Relaxed structures from a DFT study of an O vacancy near the interface of amorphous HfO2 on amorphous InGaZnO4

They can include metastable forms and reference structures, such as a clean host or a free molecule. Learned potentials proposed many of the starting structures, and made any amorphous part.

A periodic cell (Ga20Hf40In20O159Zn20), relaxed in HSE06:
259
Lattice="11 0 0 0 11 0 0 0 26.3517" pbc="T T T"
O 7.918 1.073 0.062
O 6.08 8.423 0.114
In 1.732 9.323 0.238
O 4.392 5.739 0.432
O 5.209 0.102 0.483
Ga 0.881 4.328 0.738
O 3.45 8.29 0.661
In 9.601 2.124 0.917
O 10.41 5.617 0.928
Zn 5.235 2.043 0.985
O 0.202 7.986 1.13
O 7.71 9.786 1.51
Zn 7.022 7.529 1.609
O 7.237 5.449 1.693
In 4.854 9.57 1.803
O 0.755 10.305 1.846
In 1.9 1.047 1.91
In 9.731 9.546 1.911
Zn 7.282 0.603 2.028
O 0.761 2.846 2.019
O 1.88 5.379 1.961
O 3.66 2.161 2.189
In 3.661 6.624 2.201
Ga 9.033 5.524 2.294
O 6.605 2.433 2.366
Ga 0.666 6.751 2.45
O 8.819 7.473 2.369
O 9.263 0.911 2.688
O 9.259 3.685 2.733
O 5.387 7.768 2.777
O 3.228 10.443 2.82
Zn 2.966 3.799 2.872
Zn 6.206 4.246 2.867
O 1.99 7.832 3.097
O 4.527 4.911 3.439
O 5.902 10.856 3.384
Ga 1.631 9.615 3.551
Zn 4.285 0.943 3.667
O 10.508 5.94 3.67
Zn 8.107 2.442 3.805
In 0.12 3.843 3.886
O 10.336 9.354 3.985
O 1.259 0.592 4.074
In 10.247 0.453 4.65
O 2.046 4.037 4.563
O 7.709 6.005 4.551
In 9.16 7.623 4.555
In 5.832 7.211 4.744
Ga 6.885 10.397 4.842
O 3.712 6.872 4.91
O 6.799 3.279 5.044
O 7.323 8.668 4.982
O 8.217 0.688 5.253
O 3.784 1.685 5.375
O 10.431 2.584 5.353
O 2.056 9.421 5.416
In 3.67 4.875 5.514
Ga 7.286 4.822 5.896
In 2.124 0.558 6.021
Zn 5.471 2.15 6.056
Ga 3.028 8.027 6.113
O 6.002 0.087 6.316
O 5.659 5.636 6.276
O 9.943 7.528 6.501
O 0.119 10.916 6.607
O 4.779 8.474 6.701
Zn 0.414 8.822 6.794
Ga 7.782 0.982 7.102
Ga 10.898 2.93 7.145
O 0.091 4.777 7.406
O 8.308 4.91 7.428
O 1.859 7.463 7.385
O 3.31 4.569 7.519
Ga 4.91 10.136 7.462
Ga 9.771 6.07 7.58
O 6.489 2.23 7.706
Zn 5.528 6.942 7.73
O 3.155 10.687 7.682
O 9.233 2.148 7.817
O 8.47 10.541 8.039
Zn 1.74 5.63 8.053
In 10.341 0.344 8.547
O 7.144 7.28 8.711
O 0.541 9.477 8.827
In 7.795 3.444 8.929
Zn 1.762 2.284 8.997
O 5.762 10.416 9.028
Ga 4.146 4.523 9.239
Ga 2.327 9.991 9.215
O 4.473 6.442 9.262
O 10.202 6.638 9.343
In 7.538 9.182 9.274
Zn 5.427 1.416 9.411
O 3.79 2.671 9.447
O 6.043 4.466 9.982
O 3.577 8.923 10.01
O 1.963 0.495 10.148
O 2.35 5.413 10.075
Ga 10.861 8.278 10.074
O 7.095 1.964 10.296
O 9.982 0.889 10.477
Ga 3.119 7.138 10.532
O 8.939 3.952 10.639
In 6.273 6.59 10.551
O 9.245 8.99 10.605
Ga 9.56 5.676 10.796
O 1.264 2.775 10.882
O 1.357 7.889 11.078
O 6.44 8.784 11.086
Ga 4.87 9.841 11.096
O 4.896 0.672 11.215
In 8.196 0.673 11.411
In 3.245 1.86 11.44
Zn 0.579 0.595 11.579
Ga 1.644 4.419 11.582
O 8.114 6.427 11.621
Zn 6.718 3.372 11.692
O 10.95 5.209 11.901
O 4.495 6.734 11.871
O 3.429 3.923 12.091
In 9.816 3.224 12.477
In 8.552 8.445 12.549
O 0.242 9.936 12.576
O 4.227 9.439 12.793
O 7.873 2.175 12.916
Ga 4.396 5.212 12.876
Ga 1.012 8.312 12.96
O 8.003 10.495 13.041
O 6.125 4.53 13.146
O 2.561 1.023 13.232
O 10.737 1.566 13.214
O 1.973 6.695 13.447
O 10.35 7.473 13.351
Zn 5.507 8.28 13.502
O 1.137 3.912 13.574
Zn 7.714 5.792 13.711
O 7.204 7.635 13.843
O 9.358 4.603 13.987
Zn 10.271 10.72 13.979
Hf 0.199 5.716 14.119
Zn 3.219 10.357 14.112
Hf 1.42 2.128 14.45
Hf 7.405 0.969 14.652
O 4.213 5.507 14.705
O 1.825 8.858 14.73
O 5.643 2.26 15.098
Hf 2.962 7.144 15.258
O 4.7 8.195 15.334
Hf 5.632 4.241 15.402
O 8.957 10.888 15.398
O 0.658 0.316 15.508
O 8.435 2.356 15.729
O 7.318 5.183 15.663
O 6.073 10.829 15.739
O 2.871 2.613 15.832
O 1.627 5.666 15.818
O 0.101 2.791 15.934
O 10.184 6.008 15.907
O 3.321 10.75 16.024
Hf 9.162 4.274 16.193
Hf 4.511 1.253 16.533
Hf 10.003 1.161 16.576
Hf 1.309 9.738 16.71
Hf 5.834 9.025 16.777
O 7.511 8.039 16.945
O 2.392 7.859 17.13
O 10.799 8.257 17.132
O 5.373 4.294 17.342
Hf 0.584 6.404 17.435
Hf 1.753 3.348 17.469
O 10.87 4.336 17.65
O 10.486 10.605 17.813
O 5.09 7.411 17.925
O 5.846 1.473 18.043
O 8.298 4.622 17.964
Hf 9.042 8.752 18.142
Hf 6.744 6.109 18.168
O 9.335 1.973 18.305
O 3.467 2.28 18.252
O 2.265 10.266 18.343
O 2.092 5.144 18.542
O 5.097 9.927 18.508
O 7.962 10.399 18.562
O 1.031 1.984 18.659
Hf 3.542 8.503 19.015
Hf 5.212 3.211 19.151
O 8.129 7.184 19.211
Hf 9.829 3.766 19.304
O 10.59 6.133 19.323
Hf 9.679 0.404 19.644
Hf 6.314 0.253 19.741
Hf 2.557 0.841 19.681
O 5.84 5.289 19.71
O 1.671 7.772 19.692
O 9.99 8.978 19.968
O 6.834 2.5 20.17
O 4.554 1.272 20.366
Hf 1.381 5.767 20.366
O 8.643 4.764 20.547
O 0.532 0.172 20.612
O 2.997 9.922 20.613
O 0.421 4.034 20.724
O 4.263 7.597 20.662
O 9.711 2.188 20.756
O 4.176 3.826 20.797
O 8.111 0.17 20.92
Hf 9.264 6.673 20.916
Hf 0.804 9.123 21.039
O 2.277 1.999 21.383
O 5.995 9.919 21.437
Hf 4.675 5.719 21.597
Hf 7.52 3.542 21.739
O 0.169 7.026 21.746
Hf 0.388 2.234 21.87
O 7.928 7.828 21.865
O 2.549 5.923 21.98
Hf 4.195 9.22 22.247
Hf 4.128 2.329 22.32
O 6.519 5.213 22.287
Hf 7.91 9.779 22.386
O 2.09 8.68 22.601
O 10.086 9.556 22.57
O 4.05 0.223 22.842
O 6.162 2.425 22.886
O 8.963 5.645 22.868
O 5.1 7.386 23.085
O 8.708 2.9 23.248
O 4.154 4.285 23.218
Hf 1.545 6.957 23.446
O 0.613 0.819 23.454
O 0.402 3.387 23.529
Hf 7.259 6.731 23.555
O 8.522 0.108 24.016
O 7.253 8.768 24.106
O 3.258 2.105 24.293
Hf 9.7 4.417 24.338
Hf 10.41 10.412 24.369
O 3.985 9.269 24.5
O 6.136 0.321 24.588
Hf 7.313 2.012 24.585
O 0.109 6.019 24.602
O 2.975 6.35 24.695
Hf 4.139 0.239 24.866
O 5.905 5.856 24.887
O 0.636 8.627 24.893
Hf 1.213 2.066 24.999
Hf 4.01 4.37 25.181
O 8.505 6.361 25.266
Hf 4.599 7.433 25.318
O 8.239 3.626 25.584
O 5.57 3.083 25.727
Hf 7.31 10.026 25.773
O 10.819 0.802 25.922
O 10.742 3.341 25.947
Hf 10.174 7.277 25.865
O 9.32 9.237 25.867
O 2.265 3.689 26.01
O 2.398 0.374 26.122
Zn 6.906 4.879 26.232

A periodic cell (Ga20Hf40In20O159Zn20, charge +1, net moment 1 μB), relaxed in HSE06:
259
Lattice="11 0 0 0 11 0 0 0 26.3517" pbc="T T T"
O 7.828 1.095 0.043
O 5.997 8.515 0.119
In 1.625 9.408 0.296
O 4.346 5.821 0.409
O 5.005 0.193 0.502
Ga 0.86 4.405 0.733
O 3.361 8.39 0.694
In 9.475 2.255 0.816
Zn 5.098 2.112 0.948
O 10.362 5.705 0.863
O 0.138 8.055 1.175
O 7.691 9.833 1.488
O 7.199 5.637 1.615
Zn 6.92 7.707 1.678
In 1.887 1.124 1.892
In 9.676 9.533 1.936
In 4.687 9.7 1.874
Zn 7.194 0.683 1.958
O 0.733 2.901 2.011
O 1.801 5.49 1.979
O 0.678 10.416 1.972
O 6.518 2.602 2.215
Ga 8.996 5.656 2.22
In 3.589 6.706 2.151
O 3.6 2.273 2.251
O 8.727 7.561 2.441
O 9.22 3.811 2.547
Zn 6.024 4.405 2.533
Ga 0.633 6.869 2.552
O 9.071 1.106 2.708
O 5.244 7.879 2.826
Zn 2.901 3.924 2.944
O 3.121 10.618 3.034
O 1.934 7.966 3.212
O 5.884 10.984 3.269
O 4.487 5.061 3.356
Zn 7.999 2.69 3.593
O 10.417 6.004 3.659
Ga 1.519 9.727 3.742
Zn 4.31 1.132 3.758
In 0.003 3.897 3.808
O 10.167 9.412 4.055
O 1.06 0.56 4.427
In 9.971 0.527 4.53
O 1.878 4.063 4.586
O 7.564 5.972 4.595
In 8.953 7.654 4.616
In 5.625 7.004 4.725
Ga 6.673 10.332 4.804
O 7.059 8.585 5.004
O 6.889 3.14 5.058
O 3.551 6.634 5.08
O 10.095 2.639 5.206
O 3.789 2.204 5.426
O 8.102 0.322 5.541
In 3.548 4.57 5.711
O 1.857 9.377 5.666
O 5.279 0.015 5.813
Ga 7.216 4.713 5.892
Zn 5.627 2.026 6.045
In 2.321 0.723 6.099
Ga 2.925 7.907 6.178
O 5.537 5.377 6.359
O 9.822 7.437 6.534
O 4.666 8.306 6.804
Ga 10.568 2.957 6.949
Zn 0.379 8.531 6.877
Ga 4.917 10.033 7.316
Ga 7.932 0.67 7.381
O 8.302 4.756 7.396
O 0.963 1.709 7.505
O 0.026 4.655 7.471
O 1.817 7.321 7.496
Ga 9.691 5.973 7.623
O 6.642 2.029 7.688
Zn 5.508 6.78 7.749
O 3.088 4.334 7.761
O 3.259 10.741 7.8
O 9.319 2.046 7.985
Zn 1.647 5.578 8.236
O 9.049 10.441 8.195
O 6.402 10.457 8.3
Zn 2.224 2.773 8.602
O 7.201 7.16 8.643
O 0.592 9.444 8.684
In 10.685 0.555 8.973
In 7.811 3.332 8.955
In 7.802 9.042 9.138
Zn 5.58 1.205 9.246
Ga 2.373 9.9 9.225
O 4.072 2.519 9.346
O 4.513 6.225 9.328
O 10.239 6.585 9.361
Ga 4.372 4.356 9.582
O 3.69 8.809 9.91
O 6.242 4.41 10.05
Ga 10.943 8.251 10.021
O 1.671 0.242 10.247
O 2.09 5.663 10.166
O 7.084 1.81 10.364
O 1.511 2.829 10.466
In 6.398 6.592 10.545
Ga 3.175 7.104 10.538
O 8.942 3.884 10.63
O 9.358 8.968 10.637
O 4.723 0.354 10.768
O 9.957 1.051 10.846
Ga 9.638 5.578 10.829
O 6.537 8.828 10.872
In 3.16 1.636 11.141
O 1.428 8.122 11.116
Ga 4.897 9.614 11.155
In 8.091 0.468 11.504
O 3.722 4.047 11.545
Ga 1.74 4.354 11.456
O 8.218 6.41 11.613
Zn 6.799 3.279 11.729
Zn 0.53 0.29 11.827
O 10.985 4.931 11.901
O 4.606 6.794 11.852
In 9.811 2.986 12.374
In 8.833 8.441 12.649
Ga 4.481 5.204 12.762
O 10.928 9.72 12.788
O 4.445 9.415 12.889
O 7.919 2.062 12.973
Ga 1.037 8.216 13.003
O 2.687 0.911 13.068
O 6.171 4.479 13.117
O 7.993 10.405 13.214
O 10.953 1.548 13.304
O 10.473 7.204 13.291
O 1.609 3.851 13.372
O 2.043 6.622 13.425
Zn 7.82 5.714 13.597
Zn 5.73 8.288 13.644
O 7.404 7.585 13.822
O 9.466 4.454 13.931
Hf 0.325 5.495 14.05
Zn 3.325 10.293 14.142
Zn 10.413 10.763 14.237
Hf 1.689 2.118 14.364
O 4.225 5.444 14.584
O 1.898 8.822 14.677
Hf 7.577 0.943 14.78
O 5.834 2.242 15.145
Hf 3.007 7.066 15.228
Hf 5.634 4.214 15.37
O 4.752 8.107 15.352
O 7.33 5.16 15.54
O 0.856 0.301 15.562
O 9.13 10.958 15.604
O 3.141 2.644 15.746
O 8.692 2.389 15.775
O 0.426 2.853 15.784
O 1.728 5.518 15.827
O 10.289 5.975 15.799
O 6.196 10.814 15.797
O 3.498 10.697 16.018
Hf 9.123 4.346 16.127
Hf 4.625 1.242 16.527
Hf 10.298 1.31 16.712
Hf 1.296 9.661 16.73
Hf 5.801 9.046 16.811
O 7.48 8.064 16.947
O 2.362 7.796 17.079
O 10.779 8.226 17.105
Hf 1.846 3.4 17.328
O 5.406 4.353 17.322
Hf 0.582 6.359 17.38
O 10.84 4.262 17.587
O 8.274 4.692 17.92
O 10.506 10.588 17.857
O 5.055 7.432 17.959
O 5.877 1.508 18.066
Hf 9.032 8.786 18.12
O 3.47 2.324 18.234
Hf 6.711 6.138 18.195
O 1.038 1.855 18.28
O 2.287 10.219 18.31
O 9.338 1.973 18.358
O 2.069 5.153 18.51
O 5.084 9.953 18.538
O 7.944 10.404 18.612
Hf 3.53 8.502 19.029
Hf 5.197 3.248 19.147
O 8.108 7.222 19.199
Hf 9.783 3.816 19.28
O 10.572 6.11 19.266
Hf 2.533 0.847 19.607
Hf 9.613 0.414 19.662
O 5.804 5.319 19.723
O 1.657 7.783 19.675
Hf 6.283 0.275 19.768
O 9.966 8.935 19.969
O 6.807 2.541 20.176
O 4.518 1.291 20.341
Hf 1.353 5.771 20.331
O 8.601 4.814 20.522
O 0.502 0.211 20.553
O 0.42 4.009 20.635
O 2.959 9.957 20.596
O 4.231 7.623 20.682
O 9.662 2.229 20.782
O 4.136 3.851 20.78
Hf 9.245 6.729 20.883
O 8.063 0.212 20.954
Hf 0.785 9.146 21.008
O 2.236 2.015 21.289
O 5.959 9.941 21.449
Hf 4.63 5.733 21.599
Hf 7.502 3.577 21.738
O 0.148 7.037 21.708
Hf 0.361 2.244 21.845
O 7.899 7.856 21.852
O 2.507 5.934 21.959
Hf 4.155 9.258 22.247
Hf 4.074 2.345 22.295
O 6.473 5.232 22.287
Hf 7.871 9.806 22.395
O 2.045 8.713 22.582
O 10.056 9.595 22.553
O 4.013 0.257 22.825
O 8.927 5.661 22.836
O 6.101 2.445 22.854
O 5.059 7.426 23.088
O 4.103 4.309 23.206
O 8.615 2.946 23.299
O 0.575 0.856 23.441
Hf 1.522 6.983 23.415
O 0.344 3.426 23.486
Hf 7.219 6.761 23.513
O 8.463 0.102 24.019
O 7.197 8.777 24.101
O 3.161 2.112 24.252
Hf 9.667 4.455 24.318
Hf 10.367 10.453 24.355
O 3.914 9.311 24.486
O 6.062 0.339 24.614
Hf 7.179 2.072 24.604
O 0.075 6.07 24.556
O 2.947 6.402 24.677
Hf 4.061 0.275 24.865
O 5.865 5.901 24.87
O 0.608 8.685 24.916
Hf 1.157 2.126 24.983
Hf 3.984 4.444 25.167
O 8.485 6.384 25.223
Hf 4.568 7.503 25.307
O 8.229 3.635 25.649
O 5.498 3.087 25.651
Hf 10.16 7.319 25.839
O 9.281 9.25 25.843
Hf 7.29 10.044 25.752
O 10.723 0.882 25.898
O 10.741 3.434 25.919
O 2.253 3.743 26.015
O 2.3 0.435 26.145
Zn 7.017 5.057 26.155

A periodic cell (Ga20Hf40In20O159Zn20, charge -1, net moment 1 μB), relaxed in HSE06:
259
Lattice="11 0 0 0 11 0 0 0 26.3517" pbc="T T T"
O 7.926 1.093 0.06
O 6.075 8.425 0.116
In 1.729 9.325 0.241
O 4.38 5.745 0.436
O 5.207 0.109 0.482
Ga 0.861 4.328 0.737
O 3.447 8.294 0.663
In 9.627 2.101 0.939
O 10.394 5.613 0.923
Zn 5.236 2.05 1
O 0.195 7.988 1.131
O 7.698 9.797 1.505
Zn 7.013 7.52 1.612
O 7.224 5.438 1.706
In 4.855 9.576 1.805
O 0.753 10.305 1.844
In 1.897 1.046 1.916
In 9.722 9.56 1.915
Zn 7.285 0.614 2.029
O 0.739 2.838 2.01
O 1.868 5.379 1.955
O 3.651 2.164 2.191
In 3.656 6.626 2.215
Ga 9.022 5.521 2.297
O 6.61 2.435 2.374
Ga 0.658 6.752 2.449
O 8.813 7.477 2.358
O 9.281 0.872 2.673
O 9.25 3.678 2.748
O 5.382 7.774 2.78
O 3.222 10.442 2.821
Zn 2.963 3.802 2.874
Zn 6.22 4.245 2.937
O 1.982 7.835 3.09
O 4.514 4.913 3.439
O 5.891 10.864 3.375
Ga 1.621 9.618 3.555
Zn 4.273 0.941 3.677
O 10.497 5.94 3.662
Zn 8.1 2.444 3.833
In 0.113 3.846 3.895
O 10.337 9.357 3.983
O 1.254 0.599 4.072
O 7.698 6.031 4.548
O 2.038 4.053 4.556
In 9.155 7.633 4.554
In 10.245 0.451 4.664
In 5.82 7.257 4.763
Ga 6.879 10.425 4.838
O 3.696 6.886 4.895
O 6.758 3.34 5.014
O 7.331 8.7 4.958
O 8.2 0.745 5.216
O 3.768 1.702 5.37
O 10.426 2.578 5.351
O 2.038 9.428 5.412
In 3.667 4.895 5.513
Ga 7.271 4.86 5.906
In 2.105 0.577 6.031
Zn 5.454 2.171 6.061
Ga 3.016 8.037 6.109
O 5.987 0.115 6.295
O 5.656 5.691 6.289
O 9.956 7.525 6.485
O 0.11 10.93 6.621
O 4.78 8.497 6.657
Zn 0.403 8.836 6.809
Ga 7.799 1.013 7.093
Ga 10.909 2.923 7.15
O 0.105 4.777 7.353
O 8.303 4.939 7.426
O 1.858 7.467 7.384
Ga 4.906 10.153 7.443
O 3.314 4.568 7.507
Ga 9.789 6.068 7.567
O 6.509 2.261 7.673
Zn 5.556 7.011 7.749
O 3.138 10.677 7.661
O 9.24 2.167 7.822
O 8.479 10.528 7.949
Zn 1.741 5.629 8.052
In 10.306 0.344 8.586
O 7.149 7.395 8.732
O 0.536 9.473 8.833
In 7.779 3.482 8.94
Zn 1.775 2.286 8.986
O 5.716 10.447 9.019
Ga 4.154 4.54 9.231
O 4.459 6.477 9.24
Ga 2.325 9.991 9.204
O 10.256 6.596 9.323
Zn 5.418 1.422 9.409
O 3.795 2.671 9.429
In 7.55 9.294 9.38
O 6.027 4.521 9.951
O 3.57 8.934 10.01
O 1.961 0.493 10.14
O 2.366 5.396 10.057
Ga 10.9 8.233 10.072
O 7.037 2.063 10.303
O 9.947 0.923 10.516
In 6.288 6.611 10.537
Ga 3.132 7.136 10.525
O 9.025 3.944 10.58
O 9.304 8.892 10.658
Ga 9.601 5.668 10.797
O 1.275 2.761 10.875
O 1.389 7.861 11.088
O 6.383 8.74 11.15
Ga 4.845 9.841 11.115
O 4.907 0.671 11.243
In 8.046 0.53 11.313
In 3.241 1.846 11.432
Zn 0.556 0.581 11.563
Ga 1.656 4.401 11.571
O 8.131 6.378 11.622
Zn 6.621 3.303 11.729
O 10.991 5.221 11.907
O 4.492 6.718 11.874
O 3.459 3.912 12.05
In 9.732 3.123 12.41
In 8.579 8.401 12.586
O 0.34 9.956 12.621
O 4.193 9.414 12.804
O 7.838 2.08 12.89
Ga 4.386 5.2 12.876
Ga 1.04 8.306 12.973
O 6.111 4.492 13.149
O 8.16 10.463 13.129
O 10.759 1.574 13.239
O 2.61 1.036 13.254
O 10.385 7.461 13.371
Zn 5.495 8.224 13.446
O 1.997 6.693 13.468
O 1.224 3.915 13.568
Zn 7.731 5.742 13.664
O 7.193 7.581 13.835
O 9.386 4.545 13.948
Zn 10.188 10.722 13.913
Hf 0.223 5.677 14.09
Zn 3.21 10.349 14.12
Hf 1.433 2.128 14.435
Hf 7.449 0.933 14.663
O 4.218 5.483 14.708
O 1.838 8.838 14.771
O 5.67 2.244 15.114
Hf 2.974 7.124 15.274
O 4.716 8.163 15.321
Hf 5.643 4.221 15.396
O 0.693 0.318 15.541
O 8.986 10.87 15.472
O 7.34 5.146 15.623
O 8.48 2.341 15.713
O 6.09 10.815 15.744
O 2.897 2.597 15.84
O 1.647 5.633 15.836
O 0.135 2.805 15.934
O 10.2 5.986 15.879
O 3.357 10.718 16.039
Hf 9.173 4.26 16.168
Hf 4.521 1.242 16.531
Hf 10.05 1.158 16.584
Hf 1.315 9.727 16.706
Hf 5.825 9.016 16.759
O 7.51 8.046 16.944
O 10.796 8.248 17.13
O 2.397 7.84 17.152
O 5.401 4.305 17.348
Hf 0.58 6.391 17.419
Hf 1.762 3.348 17.453
O 10.874 4.334 17.651
O 10.487 10.595 17.846
O 8.305 4.63 17.945
O 5.089 7.405 17.928
O 5.85 1.472 18.052
Hf 9.044 8.761 18.137
Hf 6.737 6.107 18.172
O 9.341 1.98 18.305
O 3.474 2.286 18.261
O 2.274 10.26 18.347
O 2.095 5.141 18.548
O 5.106 9.919 18.512
O 1.039 1.969 18.635
O 7.967 10.404 18.586
Hf 3.541 8.504 19.014
Hf 5.215 3.214 19.151
O 8.123 7.19 19.205
Hf 9.82 3.783 19.295
O 10.592 6.13 19.319
Hf 9.665 0.423 19.643
Hf 6.309 0.248 19.741
Hf 2.553 0.844 19.674
O 5.837 5.297 19.719
O 1.674 7.776 19.708
O 9.982 8.928 19.982
O 6.837 2.515 20.175
O 4.555 1.274 20.372
Hf 1.379 5.768 20.36
O 8.634 4.785 20.537
O 0.517 0.172 20.611
O 2.993 9.928 20.62
O 0.419 4.035 20.722
O 4.262 7.602 20.668
O 9.704 2.204 20.753
O 4.176 3.828 20.799
O 8.104 0.179 20.933
Hf 9.264 6.699 20.902
Hf 0.799 9.123 21.039
O 2.271 1.998 21.383
O 5.991 9.918 21.442
Hf 4.671 5.723 21.599
Hf 7.53 3.556 21.739
O 0.165 7.024 21.753
Hf 0.381 2.243 21.869
O 7.921 7.831 21.871
O 2.545 5.924 21.98
Hf 4.189 9.224 22.25
Hf 4.127 2.332 22.319
O 6.511 5.217 22.294
Hf 7.904 9.782 22.391
O 2.084 8.683 22.606
O 10.078 9.555 22.575
O 4.049 0.229 22.846
O 6.165 2.439 22.889
O 8.952 5.638 22.862
O 5.092 7.39 23.09
O 8.726 2.889 23.235
O 4.148 4.287 23.221
Hf 1.538 6.956 23.442
O 0.606 0.823 23.452
O 0.406 3.393 23.53
Hf 7.252 6.732 23.561
O 8.519 0.114 24.019
O 7.242 8.777 24.11
O 3.252 2.11 24.295
Hf 9.689 4.427 24.333
Hf 10.407 10.413 24.37
O 3.982 9.277 24.503
O 6.134 0.333 24.591
Hf 7.328 2.014 24.574
O 0.103 6.023 24.605
O 2.967 6.353 24.696
Hf 4.137 0.246 24.871
O 5.898 5.864 24.895
O 0.631 8.633 24.895
Hf 1.206 2.068 24.996
Hf 3.992 4.375 25.183
O 8.501 6.385 25.257
Hf 4.592 7.437 25.323
O 8.201 3.66 25.538
O 5.549 3.099 25.747
Hf 7.303 10.034 25.776
O 10.825 0.796 25.922
O 10.716 3.335 25.945
Hf 10.167 7.284 25.867
O 9.316 9.246 25.868
O 2.244 3.696 26.006
O 2.398 0.378 26.124
Zn 6.851 4.852 26.258
